Relaxed point defects in CsF (P63/mmc)

Each is one defect in a periodic cell, named by the atoms that it adds and removes. Nearby atoms may have rearranged, and its site needn't be the most stable one. Unless it was free, the lattice is the bulk crystal's, which may come from another functional.

Ba in place of one Cs atom (BaCs27F28, charge +1), relaxed in r2SCAN:
56
Lattice="-8.3865 -7.2629 0 -10.4831 3.6315 0 0 0 -14.153" pbc="T T T"
Cs -6.282 -3.597 -14.149
Cs -8.364 -0.023 -14.149
Cs -4.233 -0.01 -14.149
F -10.245 -6.197 -12.601
F -17.03 -2.561 -12.609
F -10.486 1.501 -12.602
F -4.199 -2.451 -12.39
F -12.582 -2.422 -12.377
F -8.414 -2.406 -12.389
F -6.268 1.225 -12.388
Cs -12.569 -4.85 -10.611
Cs -8.39 -4.827 -10.593
Cs -14.685 -1.215 -10.608
Cs -10.483 -1.2 -10.609
Cs -6.29 -1.211 -10.601
Cs -2.11 -1.221 -10.594
Cs -8.373 2.418 -10.596
F -10.482 -6.057 -8.864
F -4.192 -2.456 -8.85
F -16.774 -2.417 -8.87
F -12.579 -2.422 -8.877
F -8.416 -2.403 -8.851
F -10.478 1.209 -8.868
F -6.261 1.228 -8.851
Cs -14.68 -3.618 -7.074
Cs -10.492 -3.641 -7.073
Cs -6.301 -3.627 -7.084
Cs -12.566 -0.005 -7.07
Cs -8.376 0.008 -7.083
Cs -4.19 -0.013 -7.085
Cs -10.482 3.63 -7.08
F -12.613 -4.859 -5.308
F -8.389 -4.845 -5.292
F -14.677 -1.176 -5.305
F -10.453 -1.231 -5.304
F -6.288 -1.211 -5.279
F -2.092 -1.214 -5.293
F -8.387 2.425 -5.289
Cs -10.502 -6.049 -3.565
Cs -16.759 -2.412 -3.563
Cs -12.581 -2.423 -3.552
Cs -10.481 1.193 -3.562
Cs -8.386 -2.434 -3.546
Cs -4.181 -2.414 -3.545
Cs -6.3 1.215 -3.547
F -12.605 -4.858 -1.768
F -14.674 -1.181 -1.767
F -10.457 -1.229 -1.767
F -6.293 -1.211 -1.779
F -8.392 -5.129 -1.56
F -1.857 -1.072 -1.559
F -8.639 2.568 -1.551
Cs -14.644 -3.623 -0.009
Cs -10.514 -3.608 -0.007
Cs -12.59 -0.035 -0.007
Ba -0.011 0 -0.005
